Relaxed structures from a DFT study of these cases:
- the reaction BuSH → SBu* + H* (by S-H scission; BuSH = butanethiol) on amorphous MoO3 with 4.1 OH per nm² (a model of molybdenum's native oxide)
- the reaction OH* + BuSH → SBu* + H2O (BuSH = butanethiol) on amorphous MoO3 with 4.1 OH per nm² (a model of molybdenum's native oxide)
- butanethiol adsorbed on amorphous MoO3 with 4.1 OH per nm² (a model of molybdenum's native oxide)

They can include metastable forms and reference structures, such as a clean host or a free molecule. Learned potentials proposed many of the starting structures, and made any amorphous part.

A slab (C4H16Mo24O75S), relaxed in r2SCAN+rVV10 with the first 43 atoms held:
120
Lattice="13 0 0 -6.5 11.2583 0 0 0 32.5" pbc="T T F"
O -2.151 4.494 6
O -0.95 9.185 7.229
O 8.567 1.091 7.396
Mo -2.117 4.834 7.626
O -1.539 6.527 7.747
O 6.435 5.624 7.984
O 9.152 5.327 8.115
O -0.499 4.087 8.322
O 10.257 3.019 8.43
O 5.813 8.746 8.506
O 2.169 2.164 8.592
O 3.189 4.625 8.637
Mo -1.074 8.255 8.609
O 0.763 7.199 8.722
Mo 8.963 1.84 8.828
O 2.924 8.847 8.979
O 7.749 3.328 9.081
Mo 7.602 5.463 9.164
O -2.623 8.65 9.317
O 4.824 2.537 9.488
Mo 2.947 3.269 9.6
O 0.022 9.267 9.84
O 9.829 0.616 9.915
O -0.38 1.605 9.937
O 7.693 7.056 9.885
Mo 1.635 8.255 9.87
Mo -0.291 3.282 9.985
O -5.095 9.765 10.029
O 7.378 1.193 10.089
Mo 6.277 8.704 10.109
O -2.503 11.09 10.23
Mo 6.331 2.698 10.397
O 1.331 3.843 10.587
O 6.424 4.612 10.554
O -1.199 6.78 10.633
O 5.244 7.024 10.683
O 5.21 9.742 10.908
Mo -3.538 9.984 10.949
O 9.081 5.018 10.977
O -1.529 3.874 11.064
O 2.178 7.141 11.236
O 3.85 4.557 11.278
O 2.118 9.838 11.312
O 3.052 2.059 11.442
Mo 9.039 0.253 11.623
O 9.108 2.446 11.683
Mo 4.923 5.751 11.887
O 5.967 2.412 12.049
O -2.707 8.589 11.972
Mo 9.686 4.04 12.262
Mo -1.505 7.23 12.261
O -4.097 10.886 12.354
O 7.149 8.297 12.476
O 10.359 0.199 12.65
O 0.156 7.74 12.786
O 7.602 0.527 12.865
O -2.119 5.727 12.931
O 0.821 1.936 12.99
Mo 2.799 1.671 13.12
O 6.125 5.213 13.142
O 3.856 6.691 13.079
Mo 1.961 6.997 13.154
O 11.126 3.039 13.501
O 4.519 0.74 13.611
O 8.623 4.366 13.599
O 1.454 5.467 13.584
O 3.216 3.092 13.914
Mo 6.298 1.155 13.986
Mo -0.517 2.171 14.198
Mo 7.044 8.363 14.201
O -1.95 7.996 14.441
O 6.587 2.791 14.615
O 2.075 8.096 14.64
H 2.206 9.064 14.692
O 5.552 9.205 14.719
O 11.991 0.57 14.886
O 2.142 0.718 14.937
Mo 6.782 4.731 14.914
O 7.23 6.717 14.932
O -4.595 9.207 14.924
H -2.199 10.717 14.908
O 6.518 0.139 15.314
O 3.056 10.56 15.267
O 0.115 3.127 15.447
H -0.849 4.657 15.757
O -2.433 10.357 15.793
O 5.419 4.837 15.87
O -1.578 5.266 15.982
H 8.574 6.824 16.021
Mo 4.579 10.492 15.969
H 3.334 6.23 16.108
Mo -2.414 8.318 16.067
O 8.182 4.539 16.227
Mo -4.254 11.041 16.427
O -3.566 6.858 16.502
O 10.379 2.803 16.654
H 1.996 4.21 16.729
Mo 9.937 4.47 16.83
O -6.071 10.595 16.926
O -1.056 8.071 17.002
C 3.248 6.634 17.117
H 2.472 7.402 17.126
O 4.44 8.983 17.061
H 10.777 1.408 17.173
O 11.038 0.447 17.372
H 0.933 5.448 17.372
S 4.786 7.494 17.508
O -3.675 9.339 17.462
O 2.616 0.922 17.586
C 1.729 4.745 17.645
H -6.411 11.148 17.65
H -4.351 8.805 17.893
C 2.946 5.534 18.125
H 3.802 4.859 18.228
H 0.374 3.187 18.291
O 9.952 4.786 18.485
C 1.208 3.769 18.69
H 1.986 3.071 19.001
H 2.757 5.978 19.106
H 0.848 4.297 19.576

A slab (C4H16Mo24O75S), relaxed in r2SCAN+rVV10 with the first 43 atoms held:
120
Lattice="13 0 0 -6.5 11.2583 0 0 0 32.5" pbc="T T F"
O -2.151 4.494 6
O -0.95 9.185 7.229
O 8.567 1.091 7.396
Mo -2.117 4.834 7.626
O -1.539 6.527 7.747
O 6.435 5.624 7.984
O 9.152 5.327 8.115
O -0.499 4.087 8.322
O 10.257 3.019 8.43
O 5.813 8.746 8.506
O 2.169 2.164 8.592
O 3.189 4.625 8.637
Mo -1.074 8.255 8.609
O 0.763 7.199 8.722
Mo 8.963 1.84 8.828
O 2.924 8.847 8.979
O 7.749 3.328 9.081
Mo 7.602 5.463 9.164
O -2.623 8.65 9.317
O 4.824 2.537 9.488
Mo 2.947 3.269 9.6
O 0.022 9.267 9.84
O 9.829 0.616 9.915
O -0.38 1.605 9.937
O 7.693 7.056 9.885
Mo 1.635 8.255 9.87
Mo -0.291 3.282 9.985
O -5.095 9.765 10.029
O 7.378 1.193 10.089
Mo 6.277 8.704 10.109
O -2.503 11.09 10.23
Mo 6.331 2.698 10.397
O 1.331 3.843 10.587
O 6.424 4.612 10.554
O -1.199 6.78 10.633
O 5.244 7.024 10.683
O 5.21 9.742 10.908
Mo -3.538 9.984 10.949
O 9.081 5.018 10.977
O -1.529 3.874 11.064
O 2.178 7.141 11.236
O 3.85 4.557 11.278
O 2.118 9.838 11.312
O 3.063 2.058 11.451
Mo 9.037 0.245 11.621
O 9.115 2.446 11.689
Mo 4.886 5.778 11.917
O -2.73 8.584 11.966
O 5.965 2.412 12.051
Mo 9.681 4.044 12.265
Mo -1.526 7.22 12.261
O -4.091 10.893 12.359
O 7.115 8.315 12.493
O 10.352 0.19 12.654
O 7.577 0.528 12.85
O 0.089 7.753 12.848
O -2.122 5.703 12.934
O 0.846 1.945 12.999
Mo 2.799 1.668 13.113
O 6.111 5.149 13.088
O 3.882 6.65 13.13
Mo 1.89 6.928 13.167
O 11.128 3.021 13.511
O 4.509 0.734 13.625
O 8.605 4.36 13.598
O 1.388 5.43 13.718
O 3.245 3.08 13.907
Mo 6.293 1.141 13.987
Mo -0.512 2.163 14.206
Mo 6.984 8.379 14.214
O -2.061 7.977 14.446
O 2.167 8.229 14.525
O 6.586 2.752 14.653
H 1.433 8.832 14.708
O 5.476 9.215 14.705
O 12.011 0.559 14.873
Mo 6.784 4.743 14.907
O 7.207 6.721 14.919
O -4.672 9.236 14.94
H -2.24 10.703 14.904
O 2.114 0.732 14.965
O 6.53 0.097 15.29
O 2.983 10.815 15.293
O 0.082 3.106 15.482
H -0.886 4.644 15.762
O 5.404 4.867 15.834
O -2.467 10.347 15.792
Mo 4.487 10.513 15.92
O -1.624 5.235 16.007
H 3.183 6.092 16.02
H 8.543 6.82 16.063
Mo -2.451 8.306 16.086
O 8.166 4.516 16.234
Mo -4.277 11.052 16.447
O -3.607 6.865 16.56
O 10.335 2.754 16.711
H 1.916 4.106 16.8
Mo 9.91 4.422 16.864
O 4.219 8.956 16.925
O -6.056 10.573 16.945
C 3.121 6.559 17.005
H 2.339 7.319 16.981
O -1.054 8.056 16.964
H 10.807 1.342 17.245
S 4.658 7.468 17.277
O 11.121 0.397 17.399
H 0.838 5.34 17.42
O -3.676 9.352 17.481
O 2.607 0.934 17.601
H 6.5 11.164 17.585
C 1.664 4.675 17.699
H -4.35 8.832 17.931
C 2.871 5.524 18.091
H 3.747 4.879 18.217
H 0.376 3.116 18.466
O 9.918 4.762 18.515
C 1.21 3.736 18.805
H 2.698 6.028 19.046
H 2.018 3.069 19.113
H 0.874 4.292 19.682

A slab (C4H16Mo24O75S), relaxed in r2SCAN+rVV10 with the first 43 atoms held:
120
Lattice="13 0 0 -6.5 11.2583 0 0 0 32.5" pbc="T T F"
O -2.15 4.494 6
O -0.95 9.185 7.229
O 8.567 1.091 7.396
Mo -2.117 4.834 7.626
O -1.539 6.527 7.747
O 6.435 5.624 7.984
O 9.152 5.327 8.115
O -0.499 4.086 8.322
O 10.257 3.019 8.43
O 5.812 8.746 8.506
O 2.169 2.164 8.592
O 3.189 4.625 8.637
Mo -1.074 8.255 8.609
O 0.763 7.199 8.722
Mo 8.962 1.84 8.828
O 2.924 8.847 8.979
O 7.749 3.328 9.081
Mo 7.602 5.463 9.164
O -2.623 8.65 9.317
O 4.824 2.537 9.488
Mo 2.947 3.269 9.6
O 0.022 9.267 9.84
O 9.829 0.616 9.915
O -0.38 1.605 9.937
O 7.693 7.056 9.885
Mo 1.635 8.255 9.87
Mo -0.29 3.282 9.985
O -5.095 9.765 10.029
O 7.378 1.193 10.089
Mo 6.277 8.704 10.109
O -2.503 11.09 10.23
Mo 6.331 2.698 10.397
O 1.331 3.843 10.587
O 6.424 4.612 10.554
O -1.199 6.78 10.633
O 5.244 7.024 10.683
O 5.21 9.742 10.908
Mo -3.538 9.984 10.949
O 9.081 5.018 10.977
O -1.529 3.874 11.064
O 2.178 7.141 11.236
O 3.85 4.557 11.278
O 2.118 9.838 11.312
O 3.062 2.058 11.454
Mo 9.036 0.245 11.621
O 9.116 2.448 11.693
Mo 4.886 5.778 11.914
O -2.722 8.589 11.966
O 5.962 2.41 12.05
Mo 9.684 4.046 12.265
Mo -1.523 7.221 12.26
O -4.092 10.892 12.36
O 7.127 8.316 12.481
O 10.354 0.191 12.65
O 7.577 0.527 12.852
O -2.127 5.709 12.93
O 0.095 7.735 12.86
O 0.846 1.94 13.004
Mo 2.799 1.664 13.115
O 6.128 5.158 13.069
O 3.88 6.639 13.134
Mo 1.885 6.882 13.165
O 11.141 3.033 13.509
O 4.507 0.73 13.63
O 8.613 4.362 13.605
O 1.376 5.363 13.644
O 3.247 3.075 13.912
Mo 6.291 1.139 13.99
Mo -0.506 2.175 14.215
Mo 6.986 8.382 14.2
O -2.064 7.99 14.448
O 6.587 2.754 14.647
O 2.147 8.102 14.603
O 5.473 9.214 14.679
H 1.4 8.675 14.826
O 12.001 0.572 14.876
Mo 6.779 4.746 14.892
O 7.202 6.728 14.911
O -4.676 9.243 14.936
H -2.245 10.711 14.929
O 2.108 0.735 14.977
O 2.967 10.792 15.248
O 6.527 0.104 15.298
O 0.103 3.126 15.48
H -0.903 4.668 15.718
O 5.373 4.876 15.777
O -2.479 10.351 15.812
O -1.662 5.245 15.93
Mo 4.468 10.505 15.889
H 8.529 6.825 16.055
Mo -2.461 8.306 16.089
O 8.138 4.52 16.243
H 3.11 6.187 16.222
Mo -4.306 11.036 16.448
O -3.62 6.863 16.549
O 10.328 2.758 16.653
Mo 9.9 4.424 16.824
H 2.37 3.921 16.941
O 4.191 8.955 16.901
O 6.909 10.544 16.926
O -1.066 8.051 16.97
H 10.782 1.332 17.211
C 3.218 6.521 17.255
O 11.076 0.385 17.375
S 4.705 7.528 17.374
H 0.586 5.591 17.526
H 2.381 7.172 17.513
O -3.7 9.337 17.482
O 2.542 0.904 17.627
H 6.47 11.13 17.573
H -4.374 8.809 17.922
C 2.284 4.289 17.969
H 0.144 3.995 18.112
H 4.347 4.88 18.08
C 0.872 4.8 18.223
C 3.365 5.342 18.214
O 9.95 4.752 18.477
H 2.49 3.436 18.619
H 0.771 5.199 19.236
H 3.314 5.705 19.245

A slab (C4H14Mo24O74S), relaxed in r2SCAN+rVV10 with the first 43 atoms held:
117
Lattice="13 0 0 -6.5 11.2583 0 0 0 32.5" pbc="T T F"
O -2.151 4.494 6
O -0.95 9.185 7.229
O 8.567 1.091 7.396
Mo -2.117 4.834 7.626
O -1.539 6.527 7.747
O 6.435 5.624 7.984
O 9.152 5.327 8.115
O -0.499 4.087 8.322
O 10.257 3.019 8.43
O 5.813 8.746 8.506
O 2.169 2.164 8.592
O 3.189 4.625 8.637
Mo -1.074 8.255 8.609
O 0.763 7.199 8.722
Mo 8.963 1.84 8.828
O 2.924 8.847 8.979
O 7.749 3.328 9.081
Mo 7.602 5.463 9.164
O -2.623 8.65 9.317
O 4.824 2.537 9.488
Mo 2.947 3.269 9.6
O 0.022 9.267 9.84
O 9.829 0.616 9.915
O -0.38 1.605 9.937
O 7.693 7.056 9.885
Mo 1.635 8.255 9.87
Mo -0.291 3.282 9.985
O -5.095 9.765 10.029
O 7.378 1.193 10.089
Mo 6.277 8.704 10.109
O -2.503 11.09 10.23
Mo 6.331 2.698 10.397
O 1.331 3.843 10.587
O 6.424 4.612 10.554
O -1.199 6.78 10.633
O 5.244 7.024 10.683
O 5.21 9.742 10.908
Mo -3.538 9.984 10.949
O 9.081 5.018 10.977
O -1.529 3.874 11.064
O 2.178 7.141 11.236
O 3.85 4.557 11.278
O 2.118 9.838 11.312
O 3.03 2.049 11.429
Mo 9.035 0.245 11.622
O 9.087 2.446 11.698
Mo 4.908 5.762 11.888
O -2.712 8.591 11.98
O 5.969 2.456 12.058
Mo 9.676 4.038 12.276
Mo -1.516 7.218 12.259
O -4.096 10.901 12.344
O 7.035 8.317 12.455
O 10.326 0.185 12.677
O 7.539 0.519 12.834
O 0.143 7.701 12.781
O -2.137 5.72 12.93
O 0.859 2.022 13.049
Mo 2.756 1.692 13.112
O 6.138 5.139 13.105
O 3.901 6.627 13.086
Mo 1.907 6.91 13.219
O 4.568 0.704 13.527
O 11.095 3.062 13.512
O 8.613 4.38 13.617
O 1.408 5.363 13.669
Mo 6.266 1.178 13.938
O 3.365 3.07 13.856
Mo 7.062 8.39 14.192
Mo -0.529 2.244 14.268
O -1.901 7.941 14.441
O 6.549 2.854 14.615
O 2.084 7.86 14.605
O -4.471 9.117 14.801
H -2.189 10.618 14.848
O 2.239 0.743 14.891
Mo 6.737 4.736 14.904
O 7.175 6.704 14.893
O 5.702 9.274 14.88
O 11.976 0.706 14.954
O 6.528 0.238 15.303
O 0.039 3.219 15.54
S 2.934 10.558 15.642
O 5.319 4.929 15.75
O -2.37 10.311 15.758
H -0.852 4.654 15.887
H 8.51 6.846 15.968
Mo -2.429 8.301 16.039
O -1.592 5.278 16.072
O 8.005 4.596 16.225
O -3.623 6.821 16.434
Mo -4.214 11.083 16.424
H 0.954 9.599 16.471
Mo 5.047 10.526 16.518
O 10.194 2.889 16.646
O -5.927 10.699 16.728
Mo 9.866 4.56 16.835
C 1.933 9.707 16.936
O -1.114 8.035 17.029
H 2.37 8.718 17.063
H 8.374 1.164 17.328
H 10.952 1.533 17.368
O -3.679 9.335 17.411
O 2.72 0.95 17.581
O 4.867 9.231 17.558
O 11.343 0.685 17.691
H 6.783 0.62 17.816
H -4.365 8.858 17.888
C 7.832 0.645 18.128
C 1.861 10.478 18.245
O 9.877 4.839 18.49
H 2.848 10.491 18.716
H 1.211 9.896 18.91
H 7.588 2.437 19.331
C 7.98 1.423 19.426
H 9.031 1.497 19.717
H 7.442 0.936 20.243

A slab (H6Mo24O75), relaxed in r2SCAN+rVV10 with the first 43 atoms held:
105
Lattice="13 0 0 -6.5 11.2583 0 0 0 32.5" pbc="T T F"
O -2.15 4.494 6
O -0.95 9.185 7.228
O 8.567 1.091 7.396
Mo -2.117 4.834 7.626
O -1.539 6.527 7.747
O 6.435 5.624 7.984
O 9.152 5.327 8.115
O -0.499 4.086 8.322
O 10.257 3.019 8.43
O 5.812 8.746 8.506
O 2.169 2.164 8.592
O 3.189 4.625 8.637
Mo -1.074 8.255 8.609
O 0.763 7.199 8.722
Mo 8.962 1.84 8.828
O 2.924 8.847 8.979
O 7.749 3.328 9.081
Mo 7.602 5.463 9.164
O -2.623 8.65 9.317
O 4.824 2.537 9.488
Mo 2.947 3.269 9.6
O 0.022 9.267 9.84
O 9.829 0.616 9.915
O -0.38 1.605 9.936
O 7.693 7.056 9.885
Mo 1.635 8.255 9.87
Mo -0.29 3.282 9.985
O -5.095 9.765 10.029
O 7.378 1.193 10.089
Mo 6.277 8.704 10.109
O -2.503 11.09 10.23
Mo 6.331 2.698 10.397
O 1.331 3.843 10.587
O 6.424 4.612 10.554
O -1.199 6.78 10.633
O 5.244 7.024 10.683
O 5.21 9.742 10.908
Mo -3.538 9.984 10.949
O 9.081 5.018 10.977
O -1.529 3.874 11.064
O 2.178 7.141 11.236
O 3.85 4.557 11.278
O 2.118 9.838 11.312
O 3.04 2.05 11.443
Mo 9.024 0.251 11.621
O 9.073 2.45 11.705
Mo 4.909 5.761 11.885
O -2.712 8.59 11.975
O 5.97 2.444 12.055
Mo 9.672 4.039 12.279
Mo -1.508 7.234 12.258
O -4.088 10.901 12.346
O 7.112 8.263 12.359
O 10.323 0.199 12.664
O 7.534 0.507 12.843
O 0.16 7.738 12.773
O -2.138 5.75 12.935
O 0.856 2.054 13.009
Mo 2.751 1.695 13.126
O 6.123 5.123 13.098
O 3.916 6.668 13.073
Mo 1.947 7.057 13.214
O 11.101 3.103 13.498
O 4.566 0.715 13.594
O 8.614 4.396 13.618
O 1.478 5.564 13.829
O 3.347 3.078 13.87
Mo 6.281 1.161 13.98
Mo 7.061 8.375 14.095
Mo -0.518 2.274 14.241
O -1.89 8.007 14.44
O 2.199 8.163 14.496
O 6.563 2.85 14.622
O 5.658 9.275 14.647
O -4.51 9.133 14.745
O 11.968 0.74 14.906
O 2.155 0.756 14.881
Mo 6.729 4.737 14.906
O 7.145 6.714 14.855
H -2.251 10.708 14.912
H 2.844 9.494 15.056
O 6.575 0.229 15.34
O 3.306 10.328 15.359
O 0.061 3.243 15.514
O 5.31 4.925 15.75
O -2.471 10.366 15.802
H -0.828 4.681 15.871
H 8.497 6.856 15.926
O -1.573 5.304 16.038
Mo -2.471 8.356 16.026
O 7.995 4.626 16.219
Mo 4.867 10.439 16.287
O -3.627 6.825 16.373
Mo -4.383 11.063 16.405
O 10.178 2.916 16.573
O -6.111 10.679 16.62
Mo 9.879 4.593 16.79
H 10.668 1.433 17.148
O -1.189 8.087 17.05
O 4.86 9.083 17.262
O 10.922 0.517 17.446
O -3.831 9.316 17.364
O 2.47 0.916 17.598
H -4.504 8.814 17.836
O 9.908 4.849 18.445
